Relaxed surfaces of GdBiS3 (Pnma)

Miller indices refer to the conventional cell with roughly a = 10.9 Å, b = 4.0 Å, c = 11.0 Å. A slab's termination, or an adsorbate's site, needn't be the most stable one. Unless it was free, the lattice is the bulk crystal's, which may come from another functional.

A (100) slab (4 Bi, 4 Gd and 12 S atoms), relaxed in r2SCAN:
20
Lattice="3.8737 0 0 0 11.0556 0 0 0 25.8858" pbc="T T F"
S 2.905 1.785 7.483
S 0.968 5.047 8.323
Gd 0.968 0.269 8.523
Bi 2.905 3.681 9.402
S 2.905 9.519 9.365
Bi 0.968 7.584 10.342
S 0.968 1.426 10.836
S 2.905 5.997 11.522
Gd 2.905 10.992 12.177
S 0.968 8.998 12.476
S 2.905 3.466 13.414
Gd 0.968 5.46 13.713
S 0.968 0.47 14.368
S 2.905 6.951 15.051
Bi 2.905 2.055 15.549
S 0.968 3.993 16.524
Bi 0.968 9.208 16.484
Gd 2.905 5.797 17.366
S 2.905 10.575 17.563
S 0.968 7.314 18.405

A (111) slab (12 Bi, 12 Gd and 36 S atoms), relaxed in r2SCAN with the first 20 atoms held:
60
Lattice="11.7146 0 0 -1.2809 11.7661 0 0 0 25.3353" pbc="T T F"
S 4.266 5.925 11.224
S 10.832 6.905 11.165
Bi 2.838 11.038 11.185
S 6.739 1.144 11.539
S 1.582 8.786 11.458
S 7.439 8.141 11.669
S 1.592 0.318 12.071
Gd 5.513 3.632 12.433
Gd -0.937 9.52 12.449
Bi 1.739 5.603 12.557
Bi 8.695 6.163 12.779
Gd 11.371 2.246 12.886
Gd 4.92 8.134 12.902
S 8.842 11.448 13.265
S 2.995 3.625 13.666
S 3.694 10.622 13.796
S 8.852 2.98 13.877
Bi 7.596 0.729 14.15
S 6.168 5.841 14.111
S -0.399 4.861 14.17
S 5.515 4.778 7.711
S 0.397 6.026 7.738
S 3.076 7.642 7.902
Bi 4.071 9.962 7.873
S 7.68 0.437 8.003
S 8.648 7.177 8.094
S 1.719 10.953 8.472
Bi 3.241 4.916 8.944
Gd 0.451 8.417 8.989
Gd 6.518 2.586 9.099
Bi 10.114 5.357 9.094
Gd 6.395 6.828 9.415
S 10.281 10.394 9.643
Gd 1.135 1.116 9.682
S 3.981 2.478 9.999
S 5.057 9.507 10.23
Bi 7.642 11.447 10.158
S 10.276 1.855 10.275
S 7.394 4.606 10.675
S 0.808 3.77 10.815
S 9.625 7.996 14.52
S 3.039 7.16 14.661
S 5.376 2.259 15.105
S 0.157 9.911 15.06
Bi 2.792 0.32 15.178
S 6.452 9.288 15.337
S 0.153 1.372 15.692
Gd 9.299 10.65 15.653
Gd 4.038 4.938 15.921
Bi 0.32 6.409 16.241
Gd 3.916 9.18 16.237
Gd 9.982 3.35 16.346
Bi 7.193 6.85 16.391
S 8.714 0.813 16.863
S 1.786 4.589 17.242
S 2.754 11.329 17.333
S 7.358 4.124 17.434
Bi 6.362 1.804 17.462
S 10.037 5.74 17.597
S 4.919 6.989 17.624

A (210) slab (16 Bi, 16 Gd and 48 S atoms), relaxed in r2SCAN with the first 32 atoms held:
80
Lattice="11.0556 0 0 0 13.6051 0 0 0 28.1632" pbc="T T F"
Bi 3.346 0.361 11.825
Bi 2.182 7.163 11.825
S 9.04 3.674 11.886
S 7.543 10.477 11.886
S 9.708 0.15 11.971
S 6.875 6.953 11.971
S 1.347 2.056 13.008
S 4.181 8.858 13.008
S 3.513 5.334 13.093
S 2.015 12.137 13.093
Bi 7.709 1.845 13.153
Bi 8.874 8.648 13.153
Gd 11.031 4.457 13.701
Gd 5.553 11.259 13.701
S 4.932 0.472 14.105
S 6.123 3.94 14.059
S 0.595 7.275 14.105
S 10.46 10.742 14.059
Gd 5.503 6.758 14.463
Gd 0.025 13.56 14.463
Bi 3.346 2.567 15.01
Bi 2.182 9.369 15.01
S 9.04 5.88 15.071
S 7.543 12.682 15.071
S 9.708 2.356 15.156
S 6.875 9.159 15.156
S 1.347 4.262 16.192
S 4.181 11.064 16.192
S 2.015 0.738 16.277
Bi 7.709 4.051 16.338
S 3.513 7.54 16.277
Bi 8.874 10.853 16.338
S 10.579 6.592 7.614
S 6.004 13.395 7.615
Gd 6.268 2.34 8.411
Gd 10.316 9.142 8.411
Bi 2.3 5.222 8.649
Bi 3.228 12.025 8.648
S 8.91 1.684 8.694
S 6.772 4.923 8.658
S 7.674 8.488 8.694
S 9.811 11.725 8.659
S 3.679 3.176 9.358
S 1.849 9.979 9.359
Bi 8.817 6.256 9.513
Bi 7.766 13.059 9.514
S 4.036 6.788 9.774
S 1.491 13.59 9.774
Gd 10.84 2.136 10.567
Gd 5.743 8.938 10.567
S 0.697 4.945 10.675
S 4.83 11.748 10.675
S 6.04 1.884 11.036
S 10.544 8.686 11.037
Gd 5.462 4.63 11.177
Gd 0.066 11.433 11.176
Gd 10.989 6.584 16.987
Gd 5.594 13.387 16.987
S 5.015 2.528 17.127
S 0.512 9.33 17.126
S 6.225 6.269 17.488
S 10.358 13.072 17.488
Gd 0.215 2.276 17.596
Gd 5.313 9.079 17.596
S 9.564 4.427 18.389
S 7.019 11.229 18.389
Bi 3.29 4.958 18.649
Bi 2.239 11.76 18.65
S 7.377 1.235 18.805
S 9.206 8.038 18.805
S 2.145 2.728 19.47
Bi 7.828 5.992 19.515
S 1.245 6.292 19.505
S 3.382 9.529 19.469
Bi 8.756 12.795 19.514
S 4.283 13.093 19.505
Gd 4.787 2.072 19.753
Gd 0.739 8.875 19.752
S 5.052 4.622 20.548
S 0.476 11.424 20.549
